Relaxed structures: P-6m2 MoP(0001) on Pcca BiGaO3(001)

10 cells of MoP(0001) on 3 of BiGaO3(001), with [10-10] along [100]; the film is strained by −3.2% and −4.4% in the plane and +2.4% along its normal. The learned potential PET-MAD placed the film on the substrate, for up to three pairs of terminations. DFT then relaxed up to 6 Å on each side of the interface, with the rest of the substrate held and the rest of the film rigid, and the same atoms of each slab alone.

The interface (24 Bi, 24 Ga, 40 Mo, 72 O and 40 P atoms), relaxed in r2SCAN+rVV10:
200
Lattice="0 5.4134 0 -15.4294 0 0 0 0 46.08" pbc="T T F"
O -12.032 3.028 6.916
O -6.889 3.028 6.916
O -1.746 3.028 6.916
Bi -10.56 4.145 7.927
Bi -5.417 4.145 7.927
Bi -0.274 4.145 7.927
Ga -12.72 2.04 8.257
Ga -7.577 2.04 8.257
Ga -2.434 2.04 8.257
O -14.514 2.176 8.574
O -9.371 2.176 8.574
O -4.228 2.176 8.574
O -11.798 0.543 8.846
O -6.655 0.543 8.846
O -1.512 0.543 8.846
O -11.81 3.261 9.542
O -6.667 3.261 9.542
O -1.524 3.261 9.542
O -14.548 4.848 10.037
O -9.405 4.848 10.037
O -4.262 4.848 10.037
Bi -10.368 1.34 10.344
Bi -5.225 1.34 10.344
Bi -0.081 1.34 10.344
Ga -12.977 4.161 10.687
Ga -7.834 4.161 10.687
Ga -2.691 4.161 10.687
O -13.55 2.678 11.701
O -8.406 2.678 11.701
O -3.263 2.678 11.701
O -12.117 5.403 11.76
O -6.973 5.403 11.76
O -1.83 5.403 11.76
Ga -12.858 1.353 12.813
Ga -7.715 1.353 12.813
Ga -2.572 1.353 12.813
Bi -10.286 4.06 13.078
Bi -5.143 4.06 13.078
Bi 0 4.06 13.078
O -14.242 0.512 13.7
O -9.099 0.512 13.7
O -3.956 0.512 13.7
O -11.473 2.194 13.7
O -6.33 2.194 13.7
O -1.187 2.194 13.7
O -14.242 3.219 14.707
O -9.099 3.219 14.707
O -3.956 3.219 14.707
O -11.473 4.901 14.707
O -6.33 4.901 14.707
O -1.187 4.901 14.707
Bi -10.286 1.353 15.328
Bi -5.143 1.353 15.328
Bi 0 1.353 15.328
Ga -12.858 4.06 15.594
Ga -7.715 4.06 15.594
Ga -2.572 4.06 15.594
O -13.576 0 16.673
O -8.432 0 16.673
O -3.289 0 16.673
O -12.14 2.707 16.673
O -6.997 2.707 16.673
O -1.854 2.707 16.673
Ga -12.858 1.353 17.752
Ga -7.715 1.353 17.752
Ga -2.572 1.353 17.752
Bi -10.286 4.06 18.017
Bi -5.143 4.06 18.017
Bi 0 4.06 18.017
O -11.473 0.512 18.638
O -6.33 0.512 18.638
O -1.187 0.512 18.638
O -14.242 2.194 18.638
O -9.099 2.194 18.638
O -3.956 2.194 18.638
O -11.473 3.219 19.646
O -6.33 3.219 19.646
O -1.187 3.219 19.646
O -14.242 4.901 19.646
O -9.099 4.901 19.646
O -3.956 4.901 19.646
Bi -10.286 1.353 20.267
Bi -5.143 1.353 20.267
Bi 0 1.353 20.267
Ga -12.858 4.06 20.532
Ga -7.715 4.06 20.532
Ga -2.572 4.06 20.532
O -12.092 0.021 21.574
O -6.998 0.028 21.588
O -1.779 0.006 21.561
O -13.499 2.702 21.637
O -3.215 2.715 21.637
O -8.348 2.743 21.689
Ga -2.688 1.216 22.645
Ga -12.939 1.245 22.688
Ga -7.794 1.261 22.706
Bi -5.237 3.894 22.926
Bi -0.123 3.876 22.92
Bi -10.346 4.002 22.967
O -4.294 0.424 23.055
O -14.538 0.452 23.233
O -9.417 0.545 23.274
O -1.562 2.074 23.883
O -11.912 2.252 23.902
O -6.727 2.035 24.019
O -11.796 4.915 24.338
O -1.47 4.733 24.375
O -4.096 3.076 24.517
O -6.56 4.741 24.497
O -14.451 3.151 24.643
O -9.244 3.177 24.707
Bi -0.115 1.027 25.137
Bi -10.481 1.237 25.188
Bi -5.152 0.999 25.311
Ga -7.432 3.304 25.335
Ga -2.418 3.352 25.298
Ga -12.723 3.562 25.292
O -13.352 1.333 26.563
O -2.438 0.441 26.724
O -8.571 0.457 26.709
Mo -2.446 2.277 27.758
Mo -11.919 2.395 27.756
Mo -5.666 2.45 27.791
Mo -3.941 5.042 27.838
Mo -13.235 5.17 27.822
Mo -8.601 2.241 27.855
Mo -14.677 2.426 27.879
Mo -10.081 5.012 27.887
Mo -7.12 5.032 27.854
Mo -0.972 4.982 27.876
P -14.835 0.553 29.349
P -11.675 0.559 29.347
P -5.532 0.592 29.285
P -10.188 3.195 29.319
P -4.004 3.204 29.283
P -0.948 3.196 29.345
P -7.114 3.242 29.39
P -13.245 3.289 29.44
P -8.614 0.526 29.472
P -2.463 0.535 29.457
Mo -11.706 2.33 31.048
Mo -5.535 2.345 31.042
Mo -4.017 5.018 31.044
Mo -13.252 5.064 31.04
Mo -14.803 2.336 31.052
Mo -8.639 2.345 31.06
Mo -2.467 2.337 31.052
Mo -10.184 5.018 31.051
Mo -7.059 5.037 31.055
Mo -0.909 5.022 31.055
P -14.804 0.536 32.67
P -11.709 0.533 32.678
P -8.626 0.526 32.672
P -5.534 0.544 32.665
P -2.459 0.525 32.667
P -13.258 3.247 32.677
P -10.172 3.242 32.683
P -7.081 3.237 32.678
P -4.004 3.242 32.672
P -0.913 3.235 32.673
Mo -14.799 2.332 34.306
Mo -11.713 2.332 34.306
Mo -8.628 2.332 34.306
Mo -5.542 2.332 34.306
Mo -2.456 2.332 34.306
Mo -13.256 5.038 34.306
Mo -10.17 5.038 34.306
Mo -7.085 5.038 34.306
Mo -3.999 5.038 34.306
Mo -0.913 5.038 34.306
P -14.799 0.533 35.949
P -11.714 0.533 35.949
P -8.628 0.533 35.949
P -5.542 0.533 35.949
P -2.456 0.533 35.949
P -13.256 3.239 35.949
P -10.171 3.239 35.949
P -7.085 3.239 35.949
P -3.999 3.239 35.949
P -0.913 3.239 35.949
Mo -14.8 2.333 37.554
Mo -11.715 2.333 37.554
Mo -8.629 2.333 37.554
Mo -5.543 2.333 37.554
Mo -2.457 2.333 37.554
Mo -13.257 5.04 37.554
Mo -10.172 5.04 37.554
Mo -7.086 5.04 37.554
Mo -4 5.04 37.554
Mo -0.914 5.04 37.554
P -14.799 0.532 39.215
P -11.713 0.532 39.215
P -8.627 0.532 39.215
P -5.541 0.532 39.215
P -2.455 0.532 39.215
P -13.256 3.239 39.215
P -10.17 3.239 39.215
P -7.084 3.239 39.215
P -3.998 3.239 39.215
P -0.912 3.239 39.215

The strained slab of P-6m2 MoP(0001) alone (40 Mo and 40 P atoms), relaxed in r2SCAN+rVV10:
80
Lattice="0 5.4134 0 -15.4294 0 0 0 0 25.6" pbc="T T F"
Mo -14.63 2.276 7.123
Mo -11.544 2.276 7.123
Mo -8.458 2.276 7.123
Mo -5.373 2.276 7.123
Mo -2.287 2.276 7.123
Mo -13.087 4.983 7.123
Mo -10.001 4.983 7.123
Mo -6.916 4.983 7.123
Mo -3.83 4.983 7.123
Mo -0.744 4.983 7.123
P -14.63 0.485 8.575
P -11.544 0.485 8.575
P -8.458 0.485 8.575
P -5.373 0.485 8.575
P -2.287 0.485 8.575
P -13.087 3.191 8.575
P -10.001 3.191 8.575
P -6.916 3.191 8.575
P -3.83 3.191 8.575
P -0.744 3.191 8.575
Mo -14.63 2.279 10.283
Mo -11.544 2.279 10.283
Mo -8.458 2.279 10.283
Mo -5.373 2.279 10.283
Mo -2.287 2.279 10.283
Mo -13.087 4.985 10.283
Mo -10.001 4.985 10.283
Mo -6.915 4.985 10.283
Mo -3.83 4.985 10.283
Mo -0.744 4.985 10.283
P -14.63 0.481 11.901
P -11.544 0.481 11.901
P -8.458 0.481 11.901
P -5.373 0.481 11.901
P -2.287 0.481 11.901
P -13.087 3.188 11.901
P -10.001 3.188 11.901
P -6.916 3.188 11.901
P -3.83 3.188 11.901
P -0.744 3.188 11.901
Mo -14.63 2.279 13.544
Mo -11.544 2.279 13.544
Mo -8.458 2.279 13.544
Mo -5.373 2.279 13.544
Mo -2.287 2.279 13.544
Mo -13.087 4.986 13.544
Mo -10.001 4.986 13.544
Mo -6.915 4.986 13.544
Mo -3.83 4.986 13.544
Mo -0.744 4.986 13.544
P -14.63 0.48 15.187
P -11.544 0.48 15.187
P -8.459 0.48 15.187
P -5.373 0.48 15.187
P -2.287 0.48 15.187
P -13.087 3.187 15.187
P -10.002 3.187 15.187
P -6.916 3.187 15.187
P -3.83 3.187 15.187
P -0.744 3.187 15.187
Mo -14.631 2.28 16.792
Mo -11.545 2.28 16.792
Mo -8.46 2.28 16.792
Mo -5.374 2.28 16.792
Mo -2.288 2.28 16.792
Mo -13.088 4.987 16.792
Mo -10.002 4.987 16.792
Mo -6.917 4.987 16.792
Mo -3.831 4.987 16.792
Mo -0.745 4.987 16.792
P -14.63 0.479 18.453
P -11.544 0.479 18.453
P -8.458 0.479 18.453
P -5.372 0.479 18.453
P -2.286 0.479 18.453
P -13.087 3.186 18.453
P -10.001 3.186 18.453
P -6.915 3.186 18.453
P -3.829 3.186 18.453
P -0.743 3.186 18.453

The interface (24 Bi, 24 Ga, 40 Mo, 72 O and 40 P atoms), relaxed in r2SCAN+rVV10:
200
Lattice="0 5.4134 0 -15.4294 0 0 0 0 46.08" pbc="T T F"
O -12.032 3.028 6.919
O -6.889 3.028 6.919
O -1.746 3.028 6.919
Bi -10.56 4.145 7.929
Bi -5.417 4.145 7.929
Bi -0.274 4.145 7.929
Ga -12.72 2.04 8.26
Ga -7.577 2.04 8.26
Ga -2.434 2.04 8.26
O -14.514 2.176 8.577
O -9.371 2.176 8.577
O -4.228 2.176 8.577
O -11.798 0.543 8.849
O -6.655 0.543 8.849
O -1.512 0.543 8.849
O -11.81 3.261 9.545
O -6.667 3.261 9.545
O -1.524 3.261 9.545
O -14.548 4.848 10.04
O -9.405 4.848 10.04
O -4.262 4.848 10.04
Bi -10.368 1.34 10.347
Bi -5.225 1.34 10.347
Bi -0.081 1.34 10.347
Ga -12.977 4.161 10.69
Ga -7.834 4.161 10.69
Ga -2.691 4.161 10.69
O -13.55 2.678 11.704
O -8.406 2.678 11.704
O -3.263 2.678 11.704
O -12.117 5.403 11.763
O -6.973 5.403 11.763
O -1.83 5.403 11.763
Ga -12.858 1.353 12.816
Ga -7.715 1.353 12.816
Ga -2.572 1.353 12.816
Bi -10.286 4.06 13.081
Bi -5.143 4.06 13.081
Bi 0 4.06 13.081
O -14.242 0.512 13.702
O -9.099 0.512 13.702
O -3.956 0.512 13.702
O -11.473 2.194 13.702
O -6.33 2.194 13.702
O -1.187 2.194 13.702
O -14.242 3.219 14.71
O -9.099 3.219 14.71
O -3.956 3.219 14.71
O -11.473 4.901 14.71
O -6.33 4.901 14.71
O -1.187 4.901 14.71
Bi -10.286 1.353 15.331
Bi -5.143 1.353 15.331
Bi 0 1.353 15.331
Ga -12.858 4.06 15.597
Ga -7.715 4.06 15.597
Ga -2.572 4.06 15.597
O -13.576 0 16.676
O -8.432 0 16.676
O -3.289 0 16.676
O -12.14 2.707 16.676
O -6.997 2.707 16.676
O -1.854 2.707 16.676
Ga -12.858 1.353 17.755
Ga -7.715 1.353 17.755
Ga -2.572 1.353 17.755
Bi -10.286 4.06 18.02
Bi -5.143 4.06 18.02
Bi 0 4.06 18.02
O -11.473 0.512 18.641
O -6.33 0.512 18.641
O -1.187 0.512 18.641
O -14.242 2.194 18.641
O -9.099 2.194 18.641
O -3.956 2.194 18.641
O -11.473 3.219 19.649
O -6.33 3.219 19.649
O -1.187 3.219 19.649
O -14.242 4.901 19.649
O -9.099 4.901 19.649
O -3.956 4.901 19.649
Bi -10.286 1.353 20.27
Bi -5.143 1.353 20.27
Bi 0 1.353 20.27
Ga -12.858 4.06 20.535
Ga -7.715 4.06 20.535
Ga -2.572 4.06 20.535
O -3.387 2.686 21.54
O -13.55 2.661 21.564
O -8.45 2.688 21.592
O -1.931 5.399 21.649
O -12.162 5.371 21.66
O -7.048 5.368 21.684
Ga -2.529 1.468 22.628
Ga -12.774 1.403 22.695
Ga -7.7 1.404 22.712
Bi -15.161 4.21 22.867
Bi -5.196 4.106 22.958
Bi -10.19 4.105 23.09
O -0.962 2.267 23.158
O -6.125 2.175 23.347
O -11.284 2.15 23.46
O -8.936 0.515 23.749
O -14.044 0.589 23.736
O -3.599 0.553 23.911
O -3.688 3.257 24.395
O -14.012 3.248 24.466
O -0.924 4.88 24.489
O -8.802 3.196 24.578
O -6.151 4.873 24.718
O -11.407 4.8 24.766
Ga -2.642 4.625 24.93
Bi -0.038 1.582 25.053
Bi -10.218 1.411 25.273
Bi -5.011 1.553 25.345
Ga -7.574 4.094 25.621
Ga -12.932 4.205 25.644
O -14.135 0.153 26.418
O -8.346 0.247 26.443
O -2.548 0.373 26.407
P -3.763 3.026 27.837
P -6.868 3.129 27.824
P -0.655 3.103 27.811
P -11.431 0.33 27.898
P -5.261 0.323 27.911
P -12.922 3.106 27.863
P -9.924 3.09 27.888
P -14.425 0.284 27.985
P -8.377 0.348 28.038
P -2.288 0.324 27.971
Mo -0.642 1.268 29.427
Mo -12.949 1.292 29.513
Mo -9.927 1.283 29.534
Mo -6.802 1.305 29.489
Mo -3.76 1.279 29.539
Mo -14.527 3.921 29.511
Mo -5.291 3.938 29.506
Mo -2.203 3.925 29.498
Mo -8.371 3.95 29.548
Mo -11.435 3.961 29.556
P -14.533 0.346 31.111
P -5.285 0.333 31.147
P -2.183 0.341 31.116
P -8.352 0.364 31.138
P -0.655 3.038 31.144
P -11.449 0.351 31.17
P -12.99 3.066 31.176
P -9.906 3.061 31.192
P -6.818 3.066 31.169
P -3.737 3.065 31.168
Mo -0.646 1.248 32.762
Mo -12.999 1.256 32.778
Mo -9.9 1.258 32.787
Mo -6.817 1.26 32.777
Mo -3.73 1.252 32.774
Mo -14.543 3.966 32.772
Mo -11.45 3.97 32.794
Mo -8.357 3.972 32.788
Mo -5.277 3.964 32.785
Mo -2.186 3.965 32.773
P -14.534 0.349 34.424
P -11.448 0.349 34.424
P -8.362 0.349 34.424
P -5.276 0.349 34.424
P -2.19 0.349 34.424
P -12.991 3.056 34.424
P -9.905 3.056 34.424
P -6.819 3.056 34.424
P -3.733 3.056 34.424
P -0.647 3.056 34.424
Mo -12.991 1.258 36.032
Mo -9.906 1.258 36.032
Mo -6.82 1.258 36.032
Mo -3.734 1.258 36.032
Mo -0.648 1.258 36.032
Mo -14.534 3.965 36.032
Mo -11.449 3.965 36.032
Mo -8.363 3.965 36.032
Mo -5.277 3.965 36.032
Mo -2.191 3.965 36.032
P -14.534 0.352 37.714
P -11.448 0.352 37.714
P -8.362 0.352 37.714
P -5.276 0.352 37.714
P -2.19 0.352 37.714
P -12.991 3.058 37.714
P -9.905 3.058 37.714
P -6.819 3.058 37.714
P -3.733 3.058 37.714
P -0.647 3.058 37.714
Mo -12.99 1.265 39.181
Mo -9.904 1.265 39.181
Mo -6.818 1.265 39.181
Mo -3.733 1.265 39.181
Mo -0.647 1.265 39.181
Mo -14.533 3.972 39.181
Mo -11.447 3.972 39.181
Mo -8.361 3.972 39.181
Mo -5.275 3.972 39.181
Mo -2.19 3.972 39.181

The strained slab of P-6m2 MoP(0001) alone (40 Mo and 40 P atoms), relaxed in r2SCAN+rVV10:
80
Lattice="0 5.4134 0 -15.4294 0 0 0 0 25.6" pbc="T T F"
P -14.539 0.335 7.064
P -11.453 0.335 7.064
P -8.367 0.335 7.064
P -5.281 0.335 7.064
P -2.195 0.335 7.064
P -12.996 3.042 7.064
P -9.91 3.042 7.064
P -6.824 3.042 7.064
P -3.738 3.042 7.064
P -0.652 3.042 7.064
Mo -12.996 1.242 8.772
Mo -9.91 1.242 8.772
Mo -6.824 1.242 8.772
Mo -3.738 1.242 8.772
Mo -0.652 1.242 8.772
Mo -14.539 3.949 8.772
Mo -11.453 3.949 8.772
Mo -8.367 3.949 8.772
Mo -5.281 3.949 8.772
Mo -2.195 3.949 8.772
P -14.539 0.331 10.415
P -11.453 0.331 10.415
P -8.367 0.331 10.415
P -5.281 0.331 10.415
P -2.195 0.331 10.415
P -12.996 3.038 10.415
P -9.91 3.038 10.415
P -6.824 3.038 10.415
P -3.738 3.038 10.415
P -0.652 3.038 10.415
Mo -12.996 1.239 12.05
Mo -9.91 1.239 12.05
Mo -6.824 1.239 12.05
Mo -3.738 1.239 12.05
Mo -0.652 1.239 12.05
Mo -14.539 3.946 12.05
Mo -11.453 3.946 12.05
Mo -8.367 3.946 12.05
Mo -5.281 3.946 12.05
Mo -2.195 3.946 12.05
P -14.539 0.33 13.694
P -11.453 0.33 13.694
P -8.367 0.33 13.694
P -5.281 0.33 13.694
P -2.195 0.33 13.694
P -12.996 3.036 13.694
P -9.91 3.036 13.694
P -6.824 3.036 13.694
P -3.738 3.036 13.694
P -0.652 3.036 13.694
Mo -12.996 1.238 15.303
Mo -9.911 1.238 15.303
Mo -6.825 1.238 15.303
Mo -3.739 1.238 15.303
Mo -0.653 1.238 15.303
Mo -14.539 3.945 15.303
Mo -11.454 3.945 15.303
Mo -8.368 3.945 15.303
Mo -5.282 3.945 15.303
Mo -2.196 3.945 15.303
P -14.539 0.332 16.985
P -11.453 0.332 16.985
P -8.367 0.332 16.985
P -5.281 0.332 16.985
P -2.195 0.332 16.985
P -12.996 3.039 16.985
P -9.91 3.039 16.985
P -6.824 3.039 16.985
P -3.738 3.039 16.985
P -0.652 3.039 16.985
Mo -12.995 1.246 18.451
Mo -9.909 1.246 18.451
Mo -6.823 1.246 18.451
Mo -3.738 1.246 18.451
Mo -0.652 1.246 18.451
Mo -14.538 3.952 18.451
Mo -11.452 3.952 18.451
Mo -8.366 3.952 18.451
Mo -5.28 3.952 18.451
Mo -2.195 3.952 18.451
